Relaxed structures: PbO2

In PbO2, one O atom in 16 was replaced by H or C. All runs used one cell of 24 atoms, in which the atoms and the lattice relaxed.

PbO2 (Pa-3), relaxed in OFR2 (VASP):
{"group": "Pa-3", "cell": {"a": 5.381}, "sites": [["O", "8c", 0.163, 0.663, 0.837], ["Pb", "4a", 0, 0, 0]]}

PbO2 (Pa-3), relaxed in LDA (CP2K):
{"group": "Pa-3", "cell": {"a": 5.266}, "sites": [["O", "8c", 0.1606, 0.6606, 0.8394], ["Pb", "4a", 0, 0, 0]]}

C substituting for O in PbO2 (Pa-3), 1 in 16, relaxed in r2SCAN (our DFT code):
{"group": "R3", "cell": {"a": 7.823, "c": 18.592}, "sites": [["C", "3a", 0, 0, 0.2073], ["O", "3a", 0, 0, 0.2724], ["O", "3a", 0, 0, 0.6823], ["O", "3a", 0, 0, 0.8402], ["O", "9b", 0.0503, 0.7696, 0.9507], ["O", "9b", 0.0562, 0.7964, 0.4363], ["O", "9b", 0.1129, 0.396, 0.7235], ["O", "9b", 0.1155, 0.4037, 0.2239], ["Pb", "3a", 0, 0, 0.4994], ["Pb", "3a", 0, 0, 0.9984], ["Pb", "9b", 0.0087, 0.5209, 0.4997], ["Pb", "9b", 0.1689, 0.3546, 0.3326]]}

C substituting for O in PbO2 (Pa-3), 1 in 16, relaxed in PBEsol (our DFT code):
{"group": "R3", "cell": {"a": 7.823, "c": 18.593}, "sites": [["C", "3a", 0, 0, 0.2067], ["O", "3a", 0, 0, 0.2719], ["O", "3a", 0, 0, 0.6841], ["O", "3a", 0, 0, 0.8442], ["O", "9b", 0.0482, 0.6123, 0.6175], ["O", "9b", 0.0585, 0.7966, 0.4369], ["O", "9b", 0.1137, 0.3972, 0.7231], ["O", "9b", 0.1142, 0.4028, 0.2232], ["Pb", "3a", 0, 0, 0.4992], ["Pb", "3a", 0, 0, 0.9965], ["Pb", "9b", 0.0081, 0.5199, 0.4993], ["Pb", "9b", 0.1675, 0.3545, 0.3325]]}

C substituting for O in PbO2 (Pa-3), 1 in 16, relaxed in r2SCAN+rVV10 (our DFT code):
{"group": "R3", "cell": {"a": 7.771, "c": 18.528}, "sites": [["C", "3a", 0, 0, 0.2073], ["O", "3a", 0, 0, 0.2733], ["O", "3a", 0, 0, 0.682], ["O", "3a", 0, 0, 0.8398], ["O", "9b", 0.0492, 0.7686, 0.9507], ["O", "9b", 0.0543, 0.7952, 0.4359], ["O", "9b", 0.1122, 0.398, 0.7243], ["O", "9b", 0.1127, 0.4037, 0.2236], ["Pb", "3a", 0, 0, 0.4994], ["Pb", "3a", 0, 0, 0.9982], ["Pb", "9b", 0.0071, 0.5214, 0.4997], ["Pb", "9b", 0.1659, 0.3528, 0.3324]]}

C substituting for O in PbO2 (Pa-3), 1 in 16, relaxed in OFR2 (VASP):
{"group": "R3", "cell": {"a": 7.824, "c": 18.589}, "sites": [["C", "3a", 0, 0, 0.2068], ["O", "3a", 0, 0, 0.2732], ["O", "3a", 0, 0, 0.6835], ["O", "3a", 0, 0, 0.8427], ["O", "9b", 0.0505, 0.6151, 0.6173], ["O", "9b", 0.0564, 0.7954, 0.4366], ["O", "9b", 0.1126, 0.4028, 0.223], ["O", "9b", 0.1127, 0.3981, 0.7238], ["Pb", "3a", 0, 0, 0.4992], ["Pb", "3a", 0, 0, 0.9973], ["Pb", "9b", 0.0081, 0.5207, 0.4995], ["Pb", "9b", 0.1666, 0.3538, 0.3323]]}

C substituting for O in PbO2 (Pa-3), 1 in 16, relaxed in LDA (CP2K):
{"group": "R3", "cell": {"a": 7.609, "c": 18.184}, "sites": [["C", "3a", 0, 0, 0.2071], ["O", "3a", 0, 0, 0.2769], ["O", "3a", 0, 0, 0.6828], ["O", "3a", 0, 0, 0.839], ["O", "9b", 0.045, 0.7688, 0.949], ["O", "9b", 0.0484, 0.7882, 0.4366], ["O", "9b", 0.1091, 0.3973, 0.7245], ["O", "9b", 0.1095, 0.4074, 0.2237], ["Pb", "3a", 0, 0, 0.4983], ["Pb", "3a", 0, 0, 0.9985], ["Pb", "9b", 0.0026, 0.5133, 0.5002], ["Pb", "9b", 0.1703, 0.353, 0.332]]}
